Relaxed point defects in Lu2ZrO5 (C2/c)

Each is one defect in a periodic cell, named by the atoms that it adds and removes. Nearby atoms may have rearranged, and its site needn't be the most stable one. Unless it was free, the lattice is the bulk crystal's, which may come from another functional.

One O vacancy (Lu24O59Zr12), relaxed in r2SCAN:
95
Lattice="-3.1155 8.2096 -6.8725 -3.1155 -8.2096 -6.8725 -17.6426 0 -13.2332" pbc="T T T"
O -20.436 0.914 -23.288
Lu -18.519 -0.012 -22.014
O -20.116 -1.704 -21.879
O -20.104 3.764 -21.885
O -19.777 0.924 -20.477
O -16.04 1.807 -19.987
O -19.103 -7.391 -19.122
O -19.126 -1.875 -19.14
O -19.113 3.57 -19.13
O -15.707 -1.039 -18.589
Lu -19.795 -5.481 -18.457
Lu -17.316 -2.751 -18.474
Lu -17.287 2.748 -18.45
Lu -19.814 5.483 -18.459
Lu -19.819 0.032 -18.445
O -17.999 0.848 -17.756
O -17.989 6.295 -17.762
O -17.995 -4.649 -17.75
O -15.355 -3.671 -17.175
O -15.36 1.802 -17.172
Zr -16.34 -5.478 -16.795
Zr -16.348 -0.012 -16.808
Zr -16.351 5.465 -16.77
O -11.635 0.921 -16.672
O -17.338 -1.826 -16.44
O -17.325 3.644 -16.419
O -14.695 -6.317 -15.821
O -14.703 -0.841 -15.829
O -14.692 4.619 -15.825
Lu -9.703 -0.022 -15.404
O -11.294 -1.716 -15.275
O -11.28 3.763 -15.27
Lu -15.402 -2.753 -15.156
Lu -15.394 2.723 -15.152
Lu -12.876 -5.486 -15.138
Lu -12.884 -0.016 -15.133
Lu -12.871 5.455 -15.137
O -16.988 1.026 -15.017
O -13.584 -3.579 -14.458
O -13.578 1.899 -14.463
O -13.581 7.362 -14.463
O -10.954 -4.555 -13.867
O -10.949 0.913 -13.863
O -16.654 -1.819 -13.616
Zr -11.94 -2.744 -13.481
Zr -11.929 2.727 -13.486
Zr -11.936 8.203 -13.492
O -7.181 1.827 -13.377
Zr -17.631 -0.002 -13.24
O -12.921 -0.929 -13.11
O -12.896 4.547 -13.109
O -10.296 -7.375 -12.516
O -10.288 -1.905 -12.522
O -10.276 3.565 -12.525
O -6.877 -1.032 -11.967
Lu -10.994 -5.466 -11.838
Lu -8.467 -2.728 -11.83
Lu -10.989 0.002 -11.837
Lu -8.451 2.738 -11.837
Lu -10.999 5.47 -11.849
O -12.582 -3.769 -11.7
O -12.577 1.7 -11.704
Lu -14.166 -0.005 -11.561
O -9.173 -4.637 -11.153
O -9.165 0.829 -11.164
O -9.174 6.3 -11.158
O -6.535 -3.666 -10.555
O -6.548 1.813 -10.566
O -12.243 -0.936 -10.294
Zr -7.531 -5.475 -10.179
Zr -7.523 -0.006 -10.182
Zr -7.53 5.471 -10.182
O -8.507 -1.818 -9.806
O -8.506 3.656 -9.812
O -5.89 -6.324 -9.212
O -5.872 -0.844 -9.218
O -5.882 4.642 -9.209
Lu -4.059 -5.507 -8.545
Lu -6.564 -2.755 -8.532
Lu -4.062 0 -8.523
Lu -6.585 2.73 -8.541
Lu -4.055 5.464 -8.527
O -8.172 1.026 -8.402
O -4.728 -3.585 -7.853
O -4.76 1.912 -7.857
O -4.756 7.377 -7.85
O -7.826 -1.815 -7
Zr -3.13 -2.706 -6.854
Zr -3.117 2.741 -6.874
O -4.129 -0.909 -6.501
O -4.099 4.552 -6.498
O -3.741 -3.771 -5.111
O -3.772 1.709 -5.092
Lu -5.367 0.008 -4.946
O -3.432 -0.925 -3.69
